Relaxed structures from a DFT study of CH3CHCHC adsorbed on Al/Rh-terminated RhAl(110)

They can include metastable forms and reference structures, such as a clean host or a free molecule. Learned potentials proposed many of the starting structures, and made any amorphous part.

A slab (Al32C4H5Rh32), relaxed in rev-vdW-DF2 with the first 32 atoms held:
73
Lattice="10.3569 0 0 -3.4523 9.7646 0 0 0 25" pbc="T T F"
Rh 0.863 1.221 6
Al 3.452 1.221 6
Rh 6.042 1.221 6
Al 8.631 1.221 6
Al 0 3.662 6
Rh 2.589 3.662 6
Al 5.178 3.662 6
Rh 7.768 3.662 6
Rh -0.863 6.103 6
Al 1.726 6.103 6
Rh 4.315 6.103 6
Al 6.905 6.103 6
Al -1.726 8.544 6
Rh 0.863 8.544 6
Al 3.452 8.544 6
Rh 6.042 8.544 6
Al 0 0 8.114
Rh 2.589 0 8.114
Al 5.178 0 8.114
Rh 7.768 0 8.114
Rh -0.863 2.441 8.114
Al 1.726 2.441 8.114
Rh 4.315 2.441 8.114
Al 6.905 2.441 8.114
Al -1.726 4.882 8.114
Rh 0.863 4.882 8.114
Al 3.452 4.882 8.114
Rh 6.042 4.882 8.114
Rh -2.589 7.324 8.114
Al 0 7.324 8.114
Rh 2.589 7.324 8.114
Al 5.179 7.324 8.114
Rh 0.869 1.216 10.187
Al 3.441 1.205 10.231
Rh 6.018 1.231 10.202
Al 8.634 1.218 10.247
Rh 2.607 3.643 10.202
Al 0 3.662 10.243
Al 5.178 3.661 10.239
Rh 7.752 3.679 10.2
Rh -0.869 6.108 10.187
Al 1.723 6.105 10.247
Rh 4.337 6.093 10.2
Al 6.916 6.119 10.231
Rh 0.856 8.548 10.187
Al 3.452 8.544 10.243
Rh 6.048 8.54 10.187
Al -1.726 8.544 10.261
Rh -0.84 2.441 12.247
Rh 0.841 4.883 12.246
Rh 2.581 7.346 12.246
Rh 4.323 9.744 12.246
Rh 2.616 0.038 12.262
Rh 7.743 7.288 12.261
Al 7 2.377 12.437
Rh 4.376 2.527 12.372
Rh 5.983 4.8 12.356
Al 3.36 4.951 12.437
Al -0.003 7.326 12.422
Al -3.449 9.763 12.422
Al 5.193 0.023 12.477
Al 1.743 2.462 12.476
Al 8.612 4.86 12.472
Al 5.164 7.298 12.471
C 5.18 3.665 13.775
C 5.166 3.651 15.202
H 6.352 5.369 15.441
H 4.605 2.845 15.694
C 5.802 4.579 15.965
C 5.806 4.601 17.448
H 6.84 4.558 17.831
H 5.39 5.553 17.819
H 5.232 3.771 17.881

A slab (Al32C4H5Rh32), relaxed in rev-vdW-DF2 with the first 32 atoms held:
73
Lattice="10.3569 0 0 -3.4523 9.7646 0 0 0 25" pbc="T T F"
Rh 0.863 1.221 6
Al 3.452 1.221 6
Rh 6.042 1.221 6
Al 8.631 1.221 6
Al 0 3.662 6
Rh 2.589 3.662 6
Al 5.178 3.662 6
Rh 7.768 3.662 6
Rh -0.863 6.103 6
Al 1.726 6.103 6
Rh 4.315 6.103 6
Al 6.905 6.103 6
Al -1.726 8.544 6
Rh 0.863 8.544 6
Al 3.452 8.544 6
Rh 6.042 8.544 6
Al 0 0 8.114
Rh 2.589 0 8.114
Al 5.178 0 8.114
Rh 7.768 0 8.114
Rh -0.863 2.441 8.114
Al 1.726 2.441 8.114
Rh 4.315 2.441 8.114
Al 6.905 2.441 8.114
Al -1.726 4.882 8.114
Rh 0.863 4.882 8.114
Al 3.452 4.882 8.114
Rh 6.042 4.882 8.114
Rh -2.589 7.324 8.114
Al 0 7.324 8.114
Rh 2.589 7.324 8.114
Al 5.179 7.324 8.114
Rh 0.858 1.225 10.18
Al 3.456 1.221 10.227
Rh 6.053 1.21 10.177
Al -0.007 3.655 10.221
Rh 2.582 3.655 10.182
Al 5.189 3.654 10.239
Rh 7.779 3.66 10.181
Rh -0.84 6.109 10.226
Rh 4.291 6.12 10.215
Al 6.913 6.103 10.228
Rh 0.885 8.507 10.237
Al -1.731 8.551 10.24
Rh 6.026 8.553 10.177
Al 8.637 1.227 10.254
Al 1.726 6.101 10.264
Al 3.449 8.538 10.267
Rh 2.587 0.043 12.233
Rh 4.354 2.413 12.244
Rh 6.082 4.872 12.238
Rh 7.728 7.333 12.228
Rh -0.827 2.477 12.255
Rh 0.989 4.84 12.314
Rh 4.326 9.758 12.254
Al 0.016 0.019 12.422
Al 5.168 0.001 12.358
Al 6.94 2.448 12.431
Al 3.565 4.795 12.399
Al -1.7 4.911 12.428
Al 5.229 7.3 12.418
Al 1.767 2.438 12.484
Rh 2.687 7.269 12.505
Al -0.182 7.433 12.574
C 1.027 6.351 13.657
C 2.107 6.557 14.553
C 2.585 7.872 14.769
H 1.827 8.664 14.754
H 2.645 5.711 15.009
H 4.29 9.099 15.285
H 4.548 7.352 15.525
C 3.806 8.161 15.593
H 3.515 8.273 16.653

A slab (Al32C4H5Rh32), relaxed in rev-vdW-DF2 with the first 32 atoms held:
73
Lattice="10.3569 0 0 -3.4523 9.7646 0 0 0 25" pbc="T T F"
Rh 0.863 1.221 6
Al 3.452 1.221 6
Rh 6.042 1.221 6
Al 8.631 1.221 6
Al 0 3.662 6
Rh 2.589 3.662 6
Al 5.178 3.662 6
Rh 7.768 3.662 6
Rh -0.863 6.103 6
Al 1.726 6.103 6
Rh 4.315 6.103 6
Al 6.905 6.103 6
Al -1.726 8.544 6
Rh 0.863 8.544 6
Al 3.452 8.544 6
Rh 6.042 8.544 6
Al 0 0 8.114
Rh 2.589 0 8.114
Al 5.178 0 8.114
Rh 7.768 0 8.114
Rh -0.863 2.441 8.114
Al 1.726 2.441 8.114
Rh 4.315 2.441 8.114
Al 6.905 2.441 8.114
Al -1.726 4.882 8.114
Rh 0.863 4.882 8.114
Al 3.452 4.882 8.114
Rh 6.042 4.882 8.114
Rh -2.589 7.324 8.114
Al 0 7.324 8.114
Rh 2.589 7.324 8.114
Al 5.179 7.324 8.114
Rh 0.864 1.22 10.189
Al 3.453 1.21 10.24
Rh 6.041 1.222 10.184
Al 8.63 1.232 10.238
Al -0.011 3.658 10.238
Rh 2.584 3.655 10.189
Rh 7.739 3.682 10.213
Rh -0.865 6.103 10.184
Rh 4.316 6.102 10.155
Al -1.716 8.547 10.241
Rh 0.891 8.524 10.215
Rh 6.046 8.55 10.19
Al 5.17 3.669 10.264
Al 1.735 6.096 10.261
Al 6.894 6.109 10.263
Al 3.462 8.537 10.263
Rh 7.764 0.052 12.244
Rh 4.316 2.397 12.245
Rh 9.475 2.455 12.248
Rh 0.814 4.868 12.244
Rh -2.548 7.337 12.245
Rh 5.97 4.934 12.298
Rh 2.657 7.272 12.292
Rh -0.846 9.753 12.251
Al 0.022 0.035 12.444
Al 1.701 2.41 12.445
Al 6.887 2.484 12.44
Al 3.334 4.732 12.423
Al 8.586 4.884 12.438
Al 0.039 7.321 12.44
Al 5.281 7.487 12.431
Al 1.743 9.727 12.441
C 4.351 6.079 13.494
C 4.33 6.051 14.949
H 2.524 7.085 15.253
H 5.177 5.546 15.433
C 3.371 6.583 15.741
C 3.377 6.54 17.23
H 2.475 6.035 17.616
H 4.26 6.014 17.619
H 3.364 7.557 17.658

A slab (Al32C4H5Rh32), relaxed in rev-vdW-DF2 with the first 32 atoms held:
73
Lattice="10.3569 0 0 -3.4523 9.7646 0 0 0 25" pbc="T T F"
Rh 0.863 1.221 6
Al 3.452 1.221 6
Rh 6.042 1.221 6
Al 8.631 1.221 6
Al 0 3.662 6
Rh 2.589 3.662 6
Al 5.178 3.662 6
Rh 7.768 3.662 6
Rh -0.863 6.103 6
Al 1.726 6.103 6
Rh 4.315 6.103 6
Al 6.905 6.103 6
Al -1.726 8.544 6
Rh 0.863 8.544 6
Al 3.452 8.544 6
Rh 6.042 8.544 6
Al 0 0 8.114
Rh 2.589 0 8.114
Al 5.178 0 8.114
Rh 7.768 0 8.114
Rh -0.863 2.441 8.114
Al 1.726 2.441 8.114
Rh 4.315 2.441 8.114
Al 6.905 2.441 8.114
Al -1.726 4.882 8.114
Rh 0.863 4.882 8.114
Al 3.452 4.882 8.114
Rh 6.042 4.882 8.114
Rh -2.589 7.324 8.114
Al 0 7.324 8.114
Rh 2.589 7.324 8.114
Al 5.179 7.324 8.114
Rh 0.87 1.232 10.18
Al 3.457 1.216 10.227
Rh 7.767 3.645 10.227
Al -0.004 3.657 10.24
Rh 2.576 3.667 10.179
Al 5.164 3.67 10.24
Rh -0.852 6.088 10.175
Rh 4.292 6.117 10.171
Al 6.91 6.099 10.217
Al -1.711 8.536 10.233
Rh 0.878 8.539 10.179
Rh 6.02 8.555 10.204
Rh 6.091 1.208 10.255
Al 8.64 1.224 10.279
Al 1.718 6.094 10.255
Al 3.453 8.549 10.269
Rh 4.246 2.439 12.23
Rh 6.005 4.963 12.219
Rh -2.567 7.296 12.221
Rh -0.827 9.742 12.241
Rh 0.832 4.832 12.26
Rh 2.581 7.319 12.26
Al 5.177 0.014 12.393
Rh -0.809 2.318 12.364
Al 3.43 4.874 12.418
Al 8.612 4.861 12.431
Al -0.003 7.291 12.426
Al 5.201 7.31 12.392
Al -3.331 9.705 12.366
Al 1.712 2.399 12.495
Al 6.704 2.645 12.516
Rh 4.413 9.712 12.459
C 8.036 1.805 13.64
C 7.77 0.726 14.526
H 6.272 9.627 14.635
C 5.198 9.397 14.684
H 6.794 0.672 15.032
H 5.428 7.314 15.249
H 3.782 7.963 15.478
C 4.852 8.208 15.535
H 5.111 8.426 16.586

A slab (Al32C4H5Rh32), relaxed in rev-vdW-DF2 with the first 32 atoms held:
73
Lattice="10.3569 0 0 -3.4523 9.7646 0 0 0 25" pbc="T T F"
Rh 0.863 1.221 6
Al 3.452 1.221 6
Rh 6.042 1.221 6
Al 8.631 1.221 6
Al 0 3.662 6
Rh 2.589 3.662 6
Al 5.178 3.662 6
Rh 7.768 3.662 6
Rh -0.863 6.103 6
Al 1.726 6.103 6
Rh 4.315 6.103 6
Al 6.905 6.103 6
Al -1.726 8.544 6
Rh 0.863 8.544 6
Al 3.452 8.544 6
Rh 6.042 8.544 6
Al 0 0 8.114
Rh 2.589 0 8.114
Al 5.178 0 8.114
Rh 7.768 0 8.114
Rh -0.863 2.441 8.114
Al 1.726 2.441 8.114
Rh 4.315 2.441 8.114
Al 6.905 2.441 8.114
Al -1.726 4.882 8.114
Rh 0.863 4.882 8.114
Al 3.452 4.882 8.114
Rh 6.042 4.882 8.114
Rh -2.589 7.324 8.114
Al 0 7.324 8.114
Rh 2.589 7.324 8.114
Al 5.179 7.324 8.114
Rh 0.875 1.224 10.188
Al 3.473 1.229 10.232
Rh 6.1 1.178 10.226
Al 5.179 3.642 10.236
Al 0.006 3.682 10.242
Rh 2.588 3.664 10.184
Rh 7.772 3.659 10.184
Rh -0.901 6.133 10.22
Al 1.71 6.093 10.237
Rh 4.312 6.084 10.174
Rh 0.869 8.54 10.183
Rh 6.014 8.561 10.191
Al 8.658 1.223 10.265
Al 6.901 6.1 10.255
Al 3.452 8.522 10.257
Al -1.735 8.551 10.27
Rh 2.673 0.02 12.238
Rh 4.34 2.428 12.239
Rh -0.851 2.5 12.241
Rh 6.048 4.818 12.245
Rh 2.558 7.287 12.238
Rh 0.846 4.902 12.253
Al 5.112 7.137 12.328
Rh 7.7 7.346 12.308
Al 0.204 0.2 12.427
Al 6.905 2.418 12.411
Rh 4.376 9.731 12.4
Al 1.765 9.764 12.425
Al 1.773 2.504 12.466
Al 3.429 4.832 12.472
Al -1.733 4.926 12.466
Al -0.037 7.32 12.453
C 6.137 8.584 13.417
C 5.082 8.823 14.36
H 8.79 1.177 14.626
C 8.057 0.361 14.672
H 4.523 7.987 14.813
H 6.366 1.497 15.416
C 6.909 0.562 15.621
H 2.736 9.498 15.568
H 7.286 0.627 16.657
